Relaxed structures from a DFT study of gaseous Te(iPr)2; name: diisopropyltellurium

They can include metastable forms and fragments. An ion may have rearranged or come apart. Learned potentials proposed many of the starting structures.

The neutral form of Te(iPr)2 (6 C, 14 H and 1 Te atoms, singlet), relaxed in ωB97X-D3(BJ):
21
pbc="F F F"
Te 0.573 1.309 0.395
C -1.161 0.015 -1.767
C 0.291 0.414 -1.531
C 0.797 1.406 -2.577
H -1.515 -0.716 -1.025
H -1.822 0.896 -1.716
H -1.276 -0.442 -2.766
H 0.932 -0.48 -1.545
H 1.852 1.674 -2.41
H 0.714 0.973 -3.588
H 0.203 2.334 -2.561
C -0.13 0.118 3.037
C -0.237 -0.29 1.569
C 0.461 -1.615 1.285
H 0.924 0.239 3.338
H -0.653 1.067 3.237
H -0.575 -0.657 3.684
H -1.3 -0.359 1.292
H 0.363 -1.917 0.231
H 1.535 -1.549 1.518
H 0.023 -2.419 1.903

The cation of Te(iPr)2 (6 C, 14 H and 1 Te atoms, charge +1, doublet), relaxed in ωB97X-D3(BJ):
21
pbc="F F F"
Te 0.559 1.265 0.383
C -1.171 0.019 -1.76
C 0.29 0.418 -1.555
C 0.811 1.42 -2.583
H -1.509 -0.743 -1.043
H -1.844 0.889 -1.701
H -1.276 -0.411 -2.769
H 0.934 -0.476 -1.529
H 1.864 1.691 -2.409
H 0.748 0.968 -3.585
H 0.208 2.341 -2.597
C -0.132 0.13 3.051
C -0.237 -0.301 1.59
C 0.468 -1.62 1.277
H 0.917 0.223 3.373
H -0.646 1.084 3.245
H -0.606 -0.636 3.684
H -1.294 -0.346 1.278
H 0.334 -1.937 0.233
H 1.546 -1.569 1.5
H 0.037 -2.406 1.918

The anion of Te(iPr)2 (6 C, 14 H and 1 Te atoms, charge -1, doublet), relaxed in ωB97X-D3(BJ):
21
pbc="F F F"
Te 1.768 1.457 1.205
C -1.502 1.659 -1.354
C -1.084 0.337 -1.908
C 0.306 0.169 -2.425
H -2.557 1.665 -1.034
H -0.867 1.933 -0.483
H -1.359 2.47 -2.093
H -1.66 -0.556 -1.637
H 0.492 -0.849 -2.804
H 0.524 0.887 -3.238
H 1.046 0.389 -1.625
C -0.198 -0.415 2.655
C 0.525 -0.315 1.313
C 1.326 -1.584 1.026
H 0.53 -0.49 3.481
H -0.811 0.481 2.842
H -0.859 -1.306 2.695
H -0.233 -0.2 0.521
H 1.808 -1.534 0.037
H 2.127 -1.711 1.774
H 0.68 -2.486 1.054
